Relaxed structures: I4/mmm WSi2(001) on F-43m ZnS(110)

6 cells of WSi2(001) on 3 of ZnS(110), with [100] along [1-1-2]; the film is strained by +2.7% and −3.2% in the plane and +0.2% along its normal. The learned potential PET-MAD placed the film on the substrate, for up to three pairs of terminations. DFT then relaxed up to 6 Å on each side of the interface, with the rest of the substrate held and the rest of the film rigid, and the same atoms of each slab alone.

The interface (30 S, 36 Si, 18 W and 30 Zn atoms), relaxed in r2SCAN+rVV10:
114
Lattice="3.7975 5.3705 0 -7.595 5.3705 0 0 0 43.2" pbc="T T F"
S -3.799 4.121 6.759
S -0.002 4.121 6.759
S -3.799 9.491 6.759
Zn -1.902 3.067 7.324
Zn 1.896 3.067 7.324
Zn -1.902 8.438 7.324
Zn -3.796 5.366 8.699
Zn 0.002 5.366 8.699
Zn -3.796 10.737 8.699
S -1.898 1.343 8.801
S -5.695 6.714 8.801
S -1.898 6.714 8.801
Zn -1.898 2.696 10.707
Zn 1.9 2.696 10.707
S -3.796 4.047 10.658
S 0.001 4.047 10.658
Zn -1.898 8.066 10.707
S -3.796 9.418 10.658
Zn 0 0 12.578
S -1.899 1.343 12.578
Zn -3.798 5.37 12.578
Zn 0 5.37 12.578
S -5.696 6.713 12.578
S -1.899 6.713 12.578
Zn -1.899 2.685 14.476
Zn 1.899 2.685 14.476
S -3.797 4.028 14.476
S 0 4.028 14.476
Zn -1.899 8.056 14.476
S -3.798 9.398 14.476
Zn 0 0 16.375
S -1.899 1.343 16.375
Zn -3.798 5.37 16.375
Zn 0 5.37 16.375
S -5.696 6.713 16.375
S -1.899 6.713 16.375
Zn -1.899 2.685 18.274
Zn 1.899 2.685 18.274
S -3.797 4.028 18.274
S 0 4.028 18.274
Zn -1.899 8.056 18.274
S -3.798 9.398 18.274
Zn -7.542 5.417 20.138
Zn -0.008 5.407 20.134
S -1.884 1.336 20.175
Zn -3.828 5.322 20.188
S -1.945 6.674 20.186
S -5.647 6.758 20.187
Zn 2.015 2.854 22.001
S -3.893 3.863 21.998
S 0.017 3.996 21.961
Zn -1.902 2.703 22.072
S -3.665 9.519 22.075
Zn -1.997 7.897 22.174
Zn 0.036 5.128 23.942
Zn -7.349 5.545 23.927
S 1.928 6.658 23.948
S -5.387 7.024 23.948
S -2.071 6.252 23.957
Zn -4.132 4.894 24.052
Si -4.456 3.511 26.034
Si 0.064 4.272 26.115
Si -5.115 7.809 26.116
Si -1.851 1.638 26.186
Si -6.883 5.138 26.171
Si -2.401 6.16 26.195
W 0.346 2.084 27.497
W -2.177 3.883 27.469
W 2.256 4.737 27.487
W -4.688 5.671 27.506
W -0.25 6.598 27.492
W -2.831 8.33 27.47
Si -4.394 3.427 28.712
Si 0.034 4.337 28.715
Si -6.913 5.22 28.733
Si -5.034 7.891 28.748
Si -1.847 1.627 28.755
Si -2.477 6.107 28.758
Si 0.357 2.088 30.059
Si -2.173 3.869 30.052
Si 2.253 4.764 30.055
Si -4.704 5.661 30.062
Si -0.269 6.565 30.055
Si -2.805 8.349 30.058
W -1.857 1.636 31.36
W -4.389 3.426 31.36
W 0.042 4.321 31.36
W -6.92 5.216 31.36
W -2.49 6.111 31.36
W -5.022 7.901 31.36
Si 0.36 2.082 32.651
Si -2.171 3.872 32.651
Si 2.259 4.767 32.651
Si -4.703 5.662 32.651
Si -0.273 6.557 32.651
Si -2.804 8.347 32.651
Si -1.852 1.631 33.958
Si -4.384 3.421 33.958
Si 0.046 4.316 33.958
Si -6.916 5.211 33.958
Si -2.485 6.106 33.958
Si -5.017 7.896 33.958
W 0.361 2.079 35.205
W -2.171 3.869 35.205
W 2.26 4.764 35.205
W -4.702 5.659 35.205
W -0.272 6.554 35.205
W -2.804 8.345 35.205
Si -1.85 1.631 36.495
Si -4.382 3.421 36.495
Si 0.049 4.316 36.495
Si -6.913 5.211 36.495
Si -2.483 6.106 36.495
Si -5.015 7.896 36.495

The strained slab of I4/mmm WSi2(001) alone (36 Si and 18 W atoms), relaxed in r2SCAN+rVV10:
54
Lattice="3.7975 5.3705 0 -7.595 5.3705 0 0 0 24" pbc="T T F"
Si -1.85 1.601 6.87
Si -4.382 3.391 6.869
Si 0.048 4.286 6.87
Si -6.914 5.181 6.87
Si -2.483 6.076 6.87
Si -5.015 7.866 6.869
W 0.365 2.048 8.122
W -2.167 3.838 8.123
W 2.263 4.733 8.123
W -4.699 5.628 8.123
W -0.268 6.523 8.123
W -2.8 8.314 8.123
Si -1.851 1.601 9.392
Si -4.382 3.391 9.392
Si 0.048 4.286 9.392
Si -6.914 5.181 9.392
Si -2.484 6.076 9.392
Si -5.015 7.866 9.392
Si 0.363 2.049 10.703
Si -2.168 3.839 10.703
Si 2.262 4.734 10.703
Si -4.7 5.63 10.703
Si -0.27 6.525 10.703
Si -2.801 8.315 10.703
W -1.852 1.602 12
W -4.384 3.392 12
W 0.047 4.287 12
W -6.916 5.182 12
W -2.485 6.077 12
W -5.017 7.867 12
Si 0.365 2.048 13.29
Si -2.167 3.838 13.29
Si 2.264 4.733 13.29
Si -4.698 5.628 13.29
Si -0.268 6.523 13.29
Si -2.799 8.313 13.29
Si -1.848 1.597 14.598
Si -4.379 3.387 14.598
Si 0.051 4.282 14.598
Si -6.911 5.177 14.598
Si -2.48 6.072 14.598
Si -5.012 7.862 14.598
W 0.366 2.045 15.844
W -2.166 3.835 15.844
W 2.264 4.73 15.844
W -4.698 5.626 15.844
W -0.267 6.521 15.844
W -2.799 8.311 15.844
Si -1.845 1.597 17.135
Si -4.377 3.387 17.135
Si 0.053 4.282 17.135
Si -6.909 5.177 17.135
Si -2.478 6.072 17.135
Si -5.01 7.862 17.135
